Relaxed structures from a DFT study of F on O's site next to N on O's site in ZnO (P63mc)

They can include metastable forms, forms that only their symmetry keeps from distorting, and reference structures, such as a clean host or a free molecule. Many lattices were held, and may come from another functional. Learned potentials proposed many of the starting structures, and made any amorphous part.

A supercell with the defect (1 F, 1 N, 68 O and 70 Zn atoms, charge +1, net moment 1 μB), relaxed in HSE06:
140
Lattice="0 11.2078 -5.2115 8.0885 -8.4059 -5.2115 -8.0885 -8.4059 -5.2115" pbc="T T T"
O 0 -9.314 -13.666
N 0.054 -3.762 -13.693
Zn 0.003 -7.455 -13.017
Zn 1.632 -4.672 -13.026
Zn -1.654 -4.62 -12.983
Zn -3.25 -1.858 -13.041
Zn -0.058 -1.864 -12.971
Zn 3.219 -1.874 -13.009
O -0.01 -13.069 -11.092
O -1.613 -10.262 -11.06
O 1.612 -10.286 -11.054
O -3.219 -7.459 -11.058
O -3.23 -1.866 -11.062
O -4.842 0.938 -11.065
O -1.613 0.929 -11.052
O 0.008 -7.468 -11.049
O 3.237 -7.486 -11.043
O -1.614 -4.66 -11.03
O 1.641 -4.682 -11.04
O -0.003 -1.87 -11.018
O 3.233 -1.87 -11.041
O 1.618 0.918 -11.05
O 4.858 0.94 -11.046
Zn -0.186 -14.844 -10.368
Zn -1.631 -12.116 -10.436
Zn 1.595 -12.142 -10.418
Zn 0.003 -9.335 -10.424
Zn -1.603 -6.534 -10.415
Zn 1.628 -6.542 -10.413
Zn -3.235 -3.724 -10.411
Zn 0.025 -3.749 -10.414
Zn 3.245 -3.739 -10.411
Zn -4.843 -0.949 -10.432
Zn -1.624 -0.932 -10.407
Zn 1.621 -0.938 -10.4
Zn 4.849 -0.93 -10.424
Zn -6.466 1.698 -10.369
Zn -3.22 1.858 -10.417
Zn 0.007 1.857 -10.416
Zn 3.228 1.859 -10.421
Zn 6.46 1.884 -10.422
O -1.629 -12.135 -8.455
O -3.236 -9.335 -8.454
O -6.472 -3.725 -8.459
O 6.464 -3.722 -8.454
O -4.853 -0.936 -8.456
O -1.618 4.667 -8.454
O 4.841 4.68 -8.46
O 1.571 -12.194 -8.437
O 0.002 -9.35 -8.447
O 3.219 -9.364 -8.44
O -4.842 -6.526 -8.447
O -1.609 -6.539 -8.44
O 1.619 -6.543 -8.438
O 4.839 -6.539 -8.447
O -3.235 -3.736 -8.438
O 0.005 -3.742 -8.439
O 3.24 -3.728 -8.436
O -1.618 -0.938 -8.435
O 1.623 -0.93 -8.425
O 4.863 -0.908 -8.445
O -6.442 1.858 -8.445
O -3.226 1.86 -8.445
O 0.01 1.865 -8.435
O 3.241 1.873 -8.438
O 6.497 1.936 -8.441
O -4.826 4.657 -8.442
O 1.614 4.676 -8.45
Zn -4.844 -10.277 -7.838
Zn -1.62 -10.266 -7.819
Zn 1.605 -10.3 -7.814
Zn 4.845 -10.282 -7.815
Zn -3.222 -7.473 -7.831
Zn 0.008 -7.481 -7.818
Zn 3.228 -7.49 -7.822
Zn -4.859 -4.65 -7.828
Zn -1.613 -4.67 -7.817
Zn 1.625 -4.673 -7.817
Zn 4.853 -4.669 -7.823
Zn -6.476 -1.857 -7.824
Zn -3.237 -1.867 -7.817
Zn 0.002 -1.875 -7.821
Zn 3.251 -1.86 -7.82
Zn 6.474 -1.855 -7.827
Zn -4.827 0.918 -7.799
Zn -1.607 0.928 -7.817
Zn 1.628 0.936 -7.803
Zn 4.872 0.958 -7.825
Zn -3.21 3.718 -7.8
Zn 0.002 3.74 -7.827
Zn 3.225 3.744 -7.825
Zn -1.633 6.535 -7.83
Zn 1.607 6.543 -7.83
F -6.436 -7.491 -5.89
O 6.456 -7.472 -5.885
O -1.627 6.544 -5.85
O -3.234 -7.483 -5.849
O 0.004 -7.486 -5.84
O 3.227 -7.485 -5.843
O -4.874 -4.67 -5.843
O -1.633 -4.678 -5.837
O 1.615 -4.673 -5.838
O 4.857 -4.672 -5.842
O -3.244 -1.869 -5.841
O -0.005 -1.876 -5.839
O 3.246 -1.867 -5.839
O -1.621 0.932 -5.837
O 1.626 0.937 -5.808
O -3.23 3.732 -5.833
O 0.001 3.748 -5.845
O 3.24 3.752 -5.844
O 1.613 6.557 -5.848
O -0.009 9.357 -5.847
Zn -4.704 -6.456 -5.154
Zn -1.596 -6.545 -5.218
Zn 1.615 -6.54 -5.218
Zn 4.824 -6.54 -5.23
Zn -3.237 -3.723 -5.214
Zn -0.007 -3.745 -5.219
Zn 3.233 -3.739 -5.224
Zn 1.617 -0.956 -5.241
Zn -4.862 -0.945 -5.206
Zn -1.623 -0.94 -5.223
Zn 4.859 -0.923 -5.224
Zn -3.241 1.864 -5.212
Zn -0.014 1.883 -5.247
Zn 3.26 1.888 -5.239
Zn -1.621 4.679 -5.22
Zn 1.618 4.685 -5.228
Zn -0.017 7.465 -5.222
O -3.261 -3.745 -3.236
O -0.015 -3.737 -3.237
O 3.225 -3.732 -3.243
O -1.629 -0.942 -3.243
O 1.612 -0.944 -3.235
O -0.008 1.875 -3.244
Zn 1.619 0.936 -2.838
Zn -0.018 -1.875 -2.623
Zn -1.635 0.927 -2.648
Zn -0.006 3.756 -2.644
